Relaxed surfaces of CeIn3 (Pm-3m)

Miller indices refer to the conventional cell with roughly a = 4.7 Å. A slab's termination, or an adsorbate's site, needn't be the most stable one. Unless it was free, the lattice is the bulk crystal's, which may come from another functional.

A (111) slab (8 Ce and 24 In atoms), relaxed in r2SCAN:
32
Lattice="6.6327 0 0 0 11.5219 0 0 0 23.7152" pbc="T T F"
In 1.59 0.964 7.731
In 5.043 0.964 7.731
In 3.316 3.967 7.745
In 1.726 6.725 7.731
In 4.907 6.725 7.731
In 0 9.727 7.745
Ce 0 3.882 7.773
Ce 3.316 9.643 7.773
In 0 1.939 10.459
Ce 3.316 1.959 10.522
In 1.663 4.843 10.465
In 4.97 4.843 10.465
Ce 0 7.72 10.522
In 3.316 7.7 10.459
In 1.654 10.604 10.465
In 4.979 10.604 10.465
Ce 0 0.017 13.193
Ce 3.316 5.778 13.193
In 3.316 0.037 13.256
In 1.663 2.895 13.25
In 4.97 2.895 13.25
In 0 5.798 13.256
In 1.654 8.656 13.25
In 4.979 8.656 13.25
Ce 0 3.856 15.943
Ce 3.316 9.617 15.943
In 1.726 1.013 15.985
In 4.907 1.013 15.985
In 3.316 3.771 15.97
In 1.59 6.773 15.985
In 5.043 6.773 15.985
In 0 9.532 15.97

A (100) slab (6 Ce and 18 In atoms, net moment 0.1 μB), relaxed in r2SCAN with the first 8 atoms held:
24
Lattice="6.6327 0 0 0 6.6327 0 0 0 27.3567" pbc="T T F"
Ce 0 0 12.501
In 3.316 0 12.501
In 0 3.316 12.501
Ce 3.316 3.316 12.501
In 1.658 1.658 14.856
In 4.975 1.658 14.856
In 1.658 4.975 14.856
In 4.975 4.975 14.856
Ce 0 0 7.749
Ce 3.316 3.316 7.751
In 3.316 0 7.91
In 0 3.316 7.91
In 1.656 1.656 10.104
In 4.977 1.656 10.104
In 1.656 4.977 10.104
In 4.977 4.977 10.104
Ce 0 0 17.207
In 3.316 0 17.183
In 0 3.316 17.183
Ce 3.316 3.316 17.207
In 1.658 1.658 19.605
In 4.975 1.658 19.605
In 1.658 4.975 19.605
In 4.975 4.975 19.605

A (110) slab (8 Ce and 24 In atoms), relaxed in r2SCAN:
32
Lattice="6.6327 0 0 0 9.4214 0 0 0 28.8454" pbc="T T F"
In 1.553 7.066 7.959
In 5.08 7.066 7.959
In 0 4.741 9.314
In 0 9.391 9.314
Ce 3.316 0.002 9.433
Ce 3.316 4.708 9.433
In 1.633 2.355 10.974
In 4.999 2.355 10.974
In 1.626 7.066 11.101
In 5.007 7.066 11.101
In 3.316 0.029 12.724
In 3.316 4.681 12.724
Ce 0 0.026 12.778
Ce 0 4.685 12.778
In 1.659 2.355 14.428
In 4.973 2.355 14.428
In 1.66 7.066 14.417
In 4.973 7.066 14.417
In 0 4.743 16.123
Ce 3.316 4.735 16.069
In 0 9.389 16.123
Ce 3.316 9.397 16.069
In 1.685 2.355 17.739
In 4.948 2.355 17.739
In 1.693 7.066 17.861
In 4.94 7.066 17.861
Ce 0 4.719 19.401
Ce 0 9.413 19.401
In 3.316 0.051 19.553
In 3.316 4.66 19.553
In 1.735 2.355 20.889
In 4.897 2.355 20.889

A (211) slab (6 Ce and 18 In atoms, net moment 2.1 μB), relaxed in r2SCAN with the first 8 atoms held:
24
Lattice="6.6327 0 0 0 8.1353 0 0 0 26.1417" pbc="T T F"
In 1.658 5.443 11.631
In 4.975 5.443 11.631
In 0 0.024 12.591
Ce 3.316 0.024 12.591
In 1.658 2.74 13.551
In 4.975 2.74 13.551
Ce 0 5.455 14.511
In 3.316 5.455 14.511
In 1.773 2.616 7.953
In 4.86 2.616 7.953
Ce 3.316 5.407 8.763
In 0 5.588 8.789
In 1.666 -0.001 9.573
In 4.967 -0.001 9.573
Ce 0 2.722 10.669
In 3.316 2.769 10.767
In 1.666 0.007 15.49
In 4.967 0.007 15.49
Ce 3.316 2.707 16.45
In 0 2.836 16.572
In 1.711 5.474 17.444
In 4.922 5.474 17.444
Ce 0 0.077 18.294
In 3.316 7.966 18.252
